Relaxed structures: Fd-3m ZrMo2(110) on Cc Cu2SnS3(010)

2 cells of ZrMo2(110) on 2 of Cu2SnS3(010), with [001] along [101]; the film is strained by +1.0% and +0.6% in the plane and −0.8% along its normal. The learned potential PET-MAD placed the film on the substrate, for up to three pairs of terminations. DFT then relaxed up to 6 Å on each side of the interface, with the rest of the substrate held and the rest of the film rigid, and the same atoms of each slab alone.

The interface (32 Cu, 40 Mo, 48 S, 16 Sn and 20 Zr atoms), relaxed in r2SCAN+rVV10:
156
Lattice="-4.3878 6.2501 0 -8.8374 -6.2501 0 0 0 48" pbc="T T F"
S -10.974 -0.594 6.61
S -4.362 -0.594 6.61
S -8.677 -3.862 6.666
S -6.452 2.388 6.666
Cu -8.486 -5.966 7.342
Sn -10.728 -2.849 7.287
Sn -4.116 -2.849 7.287
Cu -6.261 0.284 7.342
Cu -7.728 -3.109 8.612
S -7.777 -0.799 8.581
S -1.165 -0.799 8.581
Cu -9.973 -0.039 8.605
Cu -3.36 -0.039 8.605
Cu -5.503 3.141 8.612
S -9.98 2.287 8.81
S -3.368 2.287 8.81
S -8.857 -3.797 10.534
Sn -13.149 -0.056 10.491
Sn -6.536 -0.056 10.491
S -6.633 2.453 10.534
Cu -11.063 -3.06 10.589
Cu -4.45 -3.06 10.589
S -10.859 -0.774 10.598
S -4.247 -0.774 10.598
Cu -9.942 0.071 12.495
Cu -3.33 0.071 12.495
S -9.742 2.352 12.533
S -3.13 2.352 12.533
Sn -7.642 -3.162 12.629
S -7.745 -0.661 12.594
S -1.133 -0.66 12.594
Sn -5.417 3.088 12.629
S -11.055 -0.787 14.297
S -4.442 -0.787 14.297
Cu -8.784 -6.192 14.44
Cu -10.978 -3.067 14.411
Cu -4.365 -3.067 14.411
Cu -6.559 0.058 14.44
S -8.861 -3.912 14.555
S -6.636 2.338 14.555
Sn -9.836 -0.037 16.223
Sn -3.223 -0.037 16.223
S -5.551 -3.786 16.258
S -7.548 -0.773 16.319
S -3.326 2.465 16.258
S -5.324 5.477 16.319
Cu -7.748 -3.054 16.357
Cu -5.523 3.196 16.357
Cu -8.861 -6.179 18.227
Cu -6.636 0.071 18.227
S -8.661 -3.898 18.265
S -11.052 -0.66 18.326
S -4.439 -0.661 18.326
S -6.436 2.352 18.265
Sn -10.948 -3.162 18.362
Sn -8.724 3.088 18.362
S -7.748 -0.787 20.029
S -1.136 -0.787 20.029
Cu -7.671 -3.067 20.144
Cu -5.447 3.183 20.144
Cu -9.865 0.058 20.173
Cu -3.253 0.058 20.173
S -5.554 -3.912 20.288
S -3.33 2.338 20.288
S -8.858 -3.785 21.991
Sn -13.142 -0.037 21.956
Sn -6.53 -0.037 21.956
S -6.633 2.465 21.991
Cu -11.054 -3.054 22.09
Cu -4.442 -3.054 22.09
S -10.855 -0.773 22.052
S -4.242 -0.773 22.052
Cu -3.24 0.006 23.943
Cu -9.925 0.103 23.939
S -3.137 2.267 23.877
S -1.105 -0.756 24.005
S -9.818 2.377 23.964
S -7.763 -0.622 24.115
Sn -7.734 -3.161 24.177
Sn -5.496 2.878 24.334
Cu -4.463 -2.546 25.441
S -11.184 -0.908 25.571
Cu -6.474 0.518 25.713
Cu -2.153 3.05 25.7
S -4.448 -0.407 25.876
Cu -4.423 6.195 25.972
S -8.903 -3.985 26.152
S -7.611 2.249 26.605
Sn -10.171 -0.964 27.731
S -1.47 -0.819 27.666
Cu -5.821 2.111 27.887
S -6.225 -4.128 27.983
S -2.657 2.395 27.992
S -6.952 -0.817 28.162
Sn -4.12 -0.479 28.392
Mo -8.489 1.199 28.525
Cu -8.404 -3.542 28.568
Mo -4.018 4.389 28.624
Zr -1.352 0.633 29.846
Mo -10.598 -2.636 29.933
Zr -5.785 -2.542 29.92
Mo -4.102 2.03 29.893
Zr -6.821 3.648 29.899
Mo -8.507 -1.08 29.968
Zr -11.272 0.572 30.036
Mo -6.274 0.609 30.037
Mo -4.073 4.479 31.142
Mo -8.472 1.376 31.239
Mo -8.509 -3.333 31.261
Mo -4.035 -0.22 31.254
Mo -6.283 -4.097 32.548
Mo -4.064 -2.533 32.538
Mo -1.851 -0.985 32.515
Zr -2.42 2.169 32.543
Mo -8.512 -5.664 32.557
Zr -10.12 -0.987 32.573
Zr -6.828 -0.957 32.583
Zr -5.687 2.152 32.574
Mo -8.48 -3.322 33.928
Mo -4.051 -0.2 33.904
Mo -8.465 1.385 33.908
Mo -4.047 4.501 33.867
Mo -10.675 -2.534 35.218
Zr -5.715 -2.535 35.219
Mo -8.467 -0.97 35.219
Zr -11.216 0.593 35.219
Mo -6.256 0.591 35.218
Zr -1.296 0.59 35.219
Mo -4.048 2.155 35.219
Zr -6.797 3.718 35.219
Mo -8.463 -3.328 36.529
Mo -4.044 -0.203 36.529
Mo -8.468 1.39 36.523
Mo -4.049 4.515 36.523
Zr -10.087 -1.013 37.847
Zr -5.669 2.112 37.847
Mo -8.467 -5.647 37.871
Mo -6.285 -4.102 37.871
Mo -4.048 -2.522 37.871
Zr -6.797 -0.987 37.893
Mo -1.866 -0.977 37.871
Zr -2.378 2.138 37.893
Mo -8.411 1.324 39.112
Mo -3.993 4.449 39.112
Mo -8.435 -3.362 39.31
Mo -4.016 -0.237 39.31
Zr -5.625 -2.652 40.427
Zr -11.095 0.436 40.436
Zr -1.207 0.473 40.427
Zr -6.676 3.561 40.436
Mo -10.54 -2.638 40.461
Mo -8.412 -1.127 40.454
Mo -6.121 0.487 40.461
Mo -3.993 1.998 40.454
Mo -8.319 1.188 41.48
Mo -3.9 4.313 41.48

The strained slab of Fd-3m ZrMo2(110) alone (40 Mo and 20 Zr atoms), relaxed in r2SCAN+rVV10:
60
Lattice="-4.3878 6.2501 0 -8.8374 -6.2501 0 0 0 25.6" pbc="T T F"
Mo -8.384 1.303 6.465
Mo -3.965 4.428 6.465
Mo -10.621 -2.519 7.515
Mo -8.465 -0.987 7.516
Mo -6.202 0.606 7.515
Mo -4.046 2.138 7.516
Zr -5.686 -2.541 7.595
Zr -11.158 0.546 7.607
Zr -1.267 0.584 7.595
Zr -6.74 3.671 7.607
Mo -8.512 -3.222 8.749
Mo -4.093 -0.097 8.749
Mo -8.455 1.407 8.903
Mo -4.036 4.532 8.903
Zr -6.81 -0.935 10.127
Zr -2.391 2.19 10.127
Mo -8.478 -5.61 10.156
Mo -6.284 -4.056 10.156
Mo -4.06 -2.485 10.156
Zr -10.097 -0.964 10.153
Mo -1.865 -0.932 10.156
Zr -5.678 2.161 10.153
Mo -8.461 -3.292 11.471
Mo -4.043 -0.167 11.471
Mo -8.438 1.384 11.508
Mo -4.019 4.509 11.508
Mo -10.66 -2.515 12.8
Zr -5.7 -2.516 12.802
Mo -8.453 -0.951 12.801
Zr -11.201 0.612 12.802
Mo -6.241 0.61 12.8
Zr -1.282 0.609 12.802
Mo -4.034 2.174 12.801
Zr -6.782 3.737 12.802
Mo -8.448 -3.309 14.112
Mo -4.03 -0.184 14.112
Mo -8.453 1.409 14.106
Mo -4.035 4.534 14.106
Zr -10.073 -0.994 15.429
Zr -5.654 2.131 15.429
Mo -8.453 -5.628 15.454
Mo -6.27 -4.083 15.454
Mo -4.034 -2.503 15.454
Zr -6.782 -0.968 15.476
Mo -1.852 -0.958 15.454
Zr -2.364 2.157 15.476
Mo -8.397 1.343 16.695
Mo -3.978 4.468 16.695
Mo -8.42 -3.344 16.893
Mo -4.002 -0.218 16.893
Mo -10.525 -2.619 18.043
Zr -5.611 -2.633 18.009
Mo -8.397 -1.108 18.037
Zr -11.081 0.455 18.018
Mo -6.106 0.506 18.043
Zr -1.192 0.492 18.009
Mo -3.979 2.017 18.037
Zr -6.662 3.58 18.018
Mo -8.304 1.207 19.063
Mo -3.886 4.332 19.063

The interface (32 Cu, 40 Mo, 48 S, 16 Sn and 20 Zr atoms), relaxed in r2SCAN+rVV10:
156
Lattice="-4.3878 6.2501 0 -8.8374 -6.2501 0 0 0 50.4" pbc="T T F"
S -7.597 -0.4 7.263
S -0.985 -0.4 7.263
Cu -9.453 -0.398 8.249
Cu -2.84 -0.398 8.249
Sn -8.854 -6.187 9.343
Sn -6.629 0.063 9.343
S -8.769 -3.705 9.496
S -6.544 2.545 9.496
S -10.976 -0.795 9.662
S -4.363 -0.795 9.662
Cu -10.746 -2.948 10.151
Cu -8.521 3.302 10.151
Cu -9.883 -0.013 11.517
Cu -3.27 -0.013 11.517
Sn -7.655 -3.153 11.622
S -7.689 -0.648 11.559
S -1.076 -0.648 11.559
S -9.787 2.267 11.604
S -3.174 2.267 11.604
Sn -5.431 3.097 11.622
S -11.055 -0.787 13.304
S -4.442 -0.787 13.304
Cu -8.784 -6.192 13.448
Cu -10.978 -3.067 13.419
Cu -4.365 -3.067 13.419
Cu -6.559 0.058 13.448
S -8.861 -3.912 13.562
S -6.636 2.338 13.562
Sn -9.836 -0.037 15.23
Sn -3.223 -0.037 15.23
S -5.551 -3.786 15.265
S -7.548 -0.773 15.327
S -3.326 2.465 15.265
S -5.324 5.477 15.327
Cu -7.748 -3.054 15.365
Cu -5.523 3.196 15.365
Cu -8.861 -6.179 17.235
Cu -6.636 0.071 17.235
S -8.661 -3.898 17.273
S -11.052 -0.66 17.334
S -4.439 -0.661 17.334
S -6.436 2.352 17.273
Sn -10.948 -3.162 17.369
Sn -8.724 3.088 17.369
S -7.748 -0.787 19.037
S -1.136 -0.787 19.037
Cu -7.671 -3.067 19.151
Cu -9.865 0.058 19.181
Cu -3.253 0.058 19.181
Cu -5.447 3.183 19.151
S -5.554 -3.912 19.295
S -3.33 2.338 19.295
S -8.858 -3.785 20.998
Sn -13.142 -0.037 20.963
Sn -6.53 -0.037 20.963
S -6.633 2.465 20.998
Cu -11.054 -3.054 21.097
Cu -4.442 -3.054 21.097
S -10.855 -0.773 21.059
S -4.242 -0.773 21.059
Cu -9.942 0.071 22.968
Cu -3.33 0.071 22.968
S -9.742 2.352 23.006
S -3.13 2.352 23.006
Sn -7.642 -3.162 23.102
S -7.745 -0.661 23.067
S -1.133 -0.66 23.067
Sn -5.417 3.088 23.102
S -11.055 -0.787 24.77
S -4.442 -0.787 24.77
Cu -8.784 -6.192 24.914
Cu -10.978 -3.067 24.884
Cu -4.365 -3.067 24.884
Cu -6.559 0.058 24.914
S -6.642 2.309 25.031
S -8.818 -3.879 25.079
S -5.525 5.252 26.521
Sn -9.892 0.163 26.683
S -3.22 2.188 26.653
Cu -7.485 -2.983 26.788
S -7.601 -0.678 26.83
Cu -5.353 2.983 26.823
S -5.35 -3.685 26.864
Sn -3.542 -0.428 27.035
Cu -8.838 -5.935 27.815
Cu -6.637 0.774 28.225
S -11.342 -0.866 28.576
S -8.498 -3.927 28.694
Sn -2.147 2.808 28.795
S -5.977 2.707 29.121
S -5.617 -0.647 29.741
S -2.236 -0.293 29.79
Sn -8.565 2.935 29.888
Cu -12.549 0.162 30.229
Cu -4.114 2.169 30.356
S -8.789 -1.031 30.555
Mo -8.388 -3.568 31.18
Zr -6.696 0.966 31.422
Zr -5.667 4.237 31.414
Mo -6.293 -2.14 31.498
Mo -3.966 -0.488 31.496
Mo -1.679 1.199 31.536
Zr -11.11 -2.015 31.552
Zr -10.1 1.034 31.571
Mo -4.006 -2.824 32.737
Mo -8.42 -5.942 32.78
Mo -3.951 1.831 32.827
Mo -8.366 -1.284 32.907
Zr -10.029 -3.602 34.121
Zr -6.747 -3.614 34.121
Mo -10.616 -0.48 34.127
Zr -5.615 -0.509 34.103
Zr -2.314 -0.48 34.095
Mo -8.371 1.093 34.114
Mo -6.164 2.641 34.051
Mo -3.982 4.192 34.099
Mo -8.361 3.413 35.444
Mo -8.384 -1.265 35.499
Mo -12.79 0.296 35.473
Mo -3.97 1.858 35.479
Mo -8.39 -3.614 36.79
Zr -11.138 -2.051 36.79
Mo -6.179 -2.053 36.789
Mo -3.971 -0.489 36.79
Zr -10.026 1.071 36.79
Zr -6.72 1.074 36.79
Mo -1.76 1.072 36.789
Zr -5.607 4.196 36.79
Mo -8.379 -1.271 38.119
Mo -12.783 0.291 38.12
Mo -3.961 1.854 38.119
Mo -8.365 3.416 38.12
Mo -10.58 -0.49 39.426
Mo -8.372 1.073 39.426
Mo -6.162 2.635 39.426
Mo -3.953 4.199 39.426
Zr -10.037 -3.619 39.453
Zr -6.736 -3.608 39.457
Zr -5.618 -0.494 39.453
Zr -2.317 -0.483 39.457
Mo -8.387 -1.253 40.76
Mo -12.768 0.275 40.758
Mo -3.969 1.872 40.76
Mo -8.349 3.4 40.758
Zr -11.139 -2.042 42.019
Zr -10.014 1.066 42.018
Zr -6.72 1.083 42.019
Zr -5.595 4.191 42.018
Mo -8.384 -3.62 42.107
Mo -6.176 -2.056 42.108
Mo -3.965 -0.495 42.107
Mo -1.757 1.069 42.108
Mo -8.407 -5.92 43.184
Mo -3.988 -2.795 43.184
Mo -8.352 -1.31 43.178
Mo -3.933 1.815 43.178

The strained slab of Fd-3m ZrMo2(110) alone (40 Mo and 20 Zr atoms), relaxed in r2SCAN+rVV10:
60
Lattice="-4.3878 6.2501 0 -8.8374 -6.2501 0 0 0 25.6" pbc="T T F"
Mo -8.361 -3.66 6.988
Zr -11.1 -2.079 7.021
Mo -6.256 -2.119 7.001
Zr -6.712 1.022 7.035
Zr -10.046 1.082 7.022
Mo -1.732 1.157 7.008
Zr -5.614 4.23 7.035
Mo -3.972 -0.528 7.059
Mo -8.403 -5.937 8.207
Mo -4.007 -2.802 8.193
Mo -8.369 -1.292 8.213
Mo -3.918 1.796 8.182
Zr -10.02 -3.628 9.529
Zr -6.74 -3.607 9.53
Mo -10.572 -0.494 9.524
Zr -5.612 -0.508 9.521
Zr -2.315 -0.479 9.52
Mo -8.366 1.084 9.516
Mo -6.147 2.63 9.511
Mo -3.943 4.192 9.509
Mo -8.373 -1.276 10.888
Mo -12.772 0.293 10.887
Mo -3.95 1.853 10.877
Mo -8.36 3.415 10.883
Mo -8.38 -3.617 12.183
Zr -11.129 -2.053 12.183
Mo -6.169 -2.055 12.182
Mo -3.962 -0.491 12.183
Zr -10.016 1.069 12.183
Zr -6.71 1.072 12.183
Mo -1.751 1.07 12.182
Zr -5.597 4.194 12.183
Mo -8.37 -1.273 13.513
Mo -12.774 0.289 13.514
Mo -3.951 1.852 13.513
Mo -8.355 3.414 13.514
Zr -10.027 -3.621 14.847
Mo -10.571 -0.493 14.819
Zr -5.608 -0.496 14.847
Mo -8.363 1.071 14.82
Mo -6.152 2.632 14.819
Mo -3.944 4.196 14.82
Zr -6.726 -3.61 14.85
Zr -2.308 -0.485 14.85
Mo -8.378 -1.256 16.153
Mo -12.758 0.273 16.151
Mo -3.959 1.869 16.153
Mo -8.339 3.398 16.151
Zr -11.129 -2.044 17.412
Zr -10.004 1.064 17.411
Zr -6.711 1.081 17.412
Zr -5.585 4.189 17.411
Mo -8.374 -3.622 17.5
Mo -6.166 -2.059 17.501
Mo -3.955 -0.497 17.5
Mo -1.747 1.067 17.501
Mo -8.398 -5.923 18.578
Mo -3.979 -2.797 18.578
Mo -8.343 -1.312 18.572
Mo -3.924 1.812 18.572

The interface (32 Cu, 40 Mo, 48 S, 16 Sn and 20 Zr atoms), relaxed in r2SCAN+rVV10:
156
Lattice="-4.3878 6.2501 0 -8.8374 -6.2501 0 0 0 48" pbc="T T F"
S -8.677 -3.862 6.709
S -10.974 -0.594 6.652
S -4.362 -0.594 6.652
S -6.452 2.388 6.709
Sn -10.728 -2.849 7.329
Sn -4.116 -2.849 7.329
Cu -8.486 -5.966 7.384
Cu -6.261 0.284 7.384
S -7.777 -0.799 8.623
S -1.165 -0.799 8.623
Cu -9.973 -0.039 8.648
Cu -3.36 -0.039 8.648
Cu -7.728 -3.109 8.655
Cu -5.503 3.141 8.655
S -9.98 2.287 8.853
S -3.368 2.287 8.853
Sn -13.149 -0.056 10.534
Sn -6.536 -0.056 10.534
S -8.857 -3.797 10.576
Cu -11.063 -3.06 10.631
Cu -4.45 -3.06 10.631
S -10.859 -0.774 10.64
S -4.247 -0.774 10.64
S -6.633 2.453 10.576
Cu -9.942 0.071 12.537
Cu -3.33 0.071 12.537
S -7.745 -0.661 12.636
S -1.133 -0.66 12.636
S -9.742 2.352 12.575
S -3.13 2.352 12.575
Sn -7.642 -3.162 12.671
Sn -5.417 3.088 12.671
S -11.055 -0.787 14.339
S -4.442 -0.787 14.339
Cu -8.784 -6.192 14.483
Cu -10.978 -3.067 14.453
Cu -4.365 -3.067 14.453
Cu -6.559 0.058 14.483
S -8.861 -3.912 14.597
S -6.636 2.338 14.597
S -5.551 -3.786 16.3
Sn -9.836 -0.037 16.265
Sn -3.223 -0.037 16.265
S -3.326 2.465 16.3
Cu -7.748 -3.054 16.399
S -7.548 -0.773 16.361
Cu -5.523 3.196 16.399
S -5.324 5.477 16.361
Cu -8.861 -6.179 18.27
S -8.661 -3.898 18.308
Cu -6.636 0.071 18.27
S -6.436 2.352 18.308
Sn -10.948 -3.162 18.404
S -11.052 -0.66 18.369
S -4.439 -0.661 18.369
Sn -8.724 3.088 18.404
S -7.748 -0.787 20.072
S -1.136 -0.787 20.072
Cu -7.671 -3.067 20.186
Cu -9.865 0.058 20.215
Cu -3.253 0.058 20.215
Cu -5.447 3.183 20.186
S -5.554 -3.912 20.33
S -3.33 2.338 20.33
S -8.858 -3.785 22.033
Sn -13.142 -0.037 21.998
Sn -6.53 -0.037 21.998
S -6.633 2.465 22.033
Cu -11.054 -3.054 22.132
Cu -4.442 -3.054 22.132
S -10.855 -0.773 22.094
S -4.242 -0.773 22.094
Cu -9.922 0.037 24.012
Cu -3.405 0.149 24
S -9.769 2.312 24.012
Sn -7.639 -3.102 24.118
S -1.192 -0.656 24.075
S -7.757 -0.641 24.08
S -3.074 2.393 24.071
Sn -5.359 3.093 24.111
S -4.728 -0.728 25.661
Cu -4.411 -2.98 25.799
S -11.062 -0.643 25.839
S -9.012 -3.814 25.998
Cu -0.08 0.088 25.955
S -6.589 2.555 26.116
Cu -2.372 3.344 26.074
Sn -2.755 -0.416 27.141
Cu -5.961 0.581 27.08
Cu -7.675 -4.162 27.691
S -3.466 2.174 27.767
S -8.995 2.361 27.899
S -4.45 5.49 28.131
Sn -10.273 -0.317 28.209
Cu -5.861 2.878 28.349
S -6.336 -1.058 28.647
Mo -3.902 -2.308 29.612
Zr -8.681 -2.365 29.741
Zr -4.419 0.701 29.72
Zr -7.709 0.885 29.659
Zr -3.301 3.828 29.734
Mo -8.278 -5.484 29.84
Mo -6.107 -3.946 29.765
Mo -1.743 -0.881 29.825
Mo -6.04 -1.626 31.047
Mo -10.46 -0.018 31.048
Mo -1.6 1.475 31.02
Mo -6.046 3.095 30.996
Mo -10.446 -2.395 32.307
Mo -8.256 -0.801 32.327
Mo -6.052 0.774 32.33
Zr -8.803 2.338 32.338
Mo -3.819 2.29 32.304
Zr -7.702 -3.935 32.384
Zr -3.318 -0.827 32.37
Zr -4.374 5.423 32.368
Mo -6.057 -1.589 33.696
Mo -10.451 -0.04 33.69
Mo -1.636 1.518 33.691
Mo -6.044 3.078 33.698
Mo -8.271 -5.507 35.014
Mo -6.064 -3.943 35.015
Zr -8.813 -2.38 35.015
Mo -3.853 -2.382 35.014
Mo -1.645 -0.818 35.015
Zr -7.7 0.743 35.015
Zr -4.394 0.745 35.015
Zr -3.281 3.868 35.015
Mo -6.054 -1.6 36.344
Mo -10.457 -0.038 36.345
Mo -1.635 1.525 36.344
Mo -6.039 3.087 36.345
Zr -7.71 -3.948 37.678
Mo -10.465 -2.38 37.652
Mo -8.255 -0.819 37.651
Zr -3.292 -0.823 37.678
Mo -6.046 0.745 37.652
Zr -8.798 2.313 37.682
Mo -3.836 2.306 37.651
Zr -4.379 5.439 37.682
Mo -6.061 -1.582 38.985
Mo -10.442 -0.053 38.983
Mo -1.643 1.543 38.985
Mo -6.023 3.072 38.983
Zr -8.813 -2.37 40.243
Zr -7.688 0.737 40.243
Zr -4.394 0.755 40.243
Zr -3.269 3.862 40.243
Mo -8.268 -5.51 40.333
Mo -6.058 -3.948 40.332
Mo -3.85 -2.385 40.333
Mo -1.639 -0.823 40.332
Mo -6.026 -1.639 41.403
Mo -10.469 0.001 41.409
Mo -1.607 1.486 41.403
Mo -6.05 3.126 41.409
